Relaxed structures: ZnSe/Zn0.0625Mg0.9375S on GaAs(001)

Each layer is strained to the substrate's lattice, and an alloy is one quasirandom cell.

A superlattice of the two layers (Mg22S24Se24Zn26), relaxed in r2SCAN:
96
Lattice="7.9917 0 0 0 7.9917 0 0 0 33.7458" pbc="T T T"
Zn 0 0 0.684
Zn 3.996 0 0.671
Zn 0 3.996 0.677
Zn 3.996 3.996 0.652
Se 2.001 0 2.092
Se 5.99 0 2.092
Se 2.005 3.996 2.082
Se 5.987 3.996 2.082
Zn 2 2 3.501
Zn 5.991 2 3.501
Zn 2 5.991 3.501
Zn 5.991 5.991 3.501
Se 0 1.999 4.916
Se 3.996 1.998 4.92
Se 0 5.993 4.916
Se 3.996 5.993 4.92
Zn 0 0 6.337
Zn 3.996 0 6.337
Zn 0 3.996 6.335
Zn 3.996 3.996 6.336
Se 1.998 3.996 7.75
Se 5.993 3.996 7.75
Se 1.999 0 7.754
Se 5.993 0 7.754
Zn 2.001 2.001 9.17
Zn 5.99 2.001 9.17
Zn 2.001 5.991 9.17
Zn 5.99 5.991 9.17
Se 0 2.001 10.579
Se 3.996 2.006 10.593
Se 0 5.99 10.579
Se 3.996 5.986 10.593
Zn 0 0 11.988
Zn 3.996 0 11.998
Zn 0 3.996 12.001
Zn 3.996 3.996 12.03
Se 1.993 0 13.405
Se 5.999 0 13.405
Se 1.983 3.996 13.437
Se 6.009 3.996 13.437
Zn 1.981 1.982 14.841
Zn 6.011 1.982 14.841
Zn 1.981 6.01 14.841
Zn 6.011 6.01 14.841
Se 3.996 1.998 16.226
Se 3.996 5.993 16.226
Se 0 1.946 16.287
Se 0 6.046 16.287
Zn 0 0 17.781
Mg 3.996 0 17.774
Mg 0 3.996 17.792
Mg 3.996 3.996 17.78
S 1.944 0 19.131
S 6.048 0 19.131
S 2 3.996 19.184
S 5.992 3.996 19.184
Mg 1.985 1.987 20.565
Mg 6.007 1.987 20.565
Mg 1.985 6.005 20.565
Mg 6.007 6.005 20.565
S 0 1.998 21.982
S 3.996 1.992 21.96
S 0 5.994 21.982
S 3.996 6 21.96
Mg 0 0 23.381
Mg 3.996 0 23.375
Mg 0 3.996 23.385
Mg 3.996 3.996 23.378
S 1.999 0 24.776
S 5.993 0 24.776
S 1.993 3.996 24.796
S 5.998 3.996 24.796
Mg 1.989 1.985 26.194
Mg 6.003 1.985 26.194
Mg 1.989 6.006 26.194
Mg 6.003 6.006 26.194
S 0 1.946 27.62
S 3.996 2 27.575
S 0 6.045 27.62
S 3.996 5.992 27.575
Zn 0 0 28.965
Mg 3.996 0 28.965
Mg 0 3.996 28.977
Mg 3.996 3.996 28.974
S 1.942 0 30.313
S 6.049 0 30.313
S 1.998 3.996 30.367
S 5.994 3.996 30.367
Mg 1.982 1.985 31.744
Mg 6.01 1.985 31.744
Mg 1.982 6.006 31.744
Mg 6.01 6.006 31.744
S 3.996 1.986 33.129
S 3.996 6.006 33.129
S 0 1.995 33.16
S 0 5.997 33.16
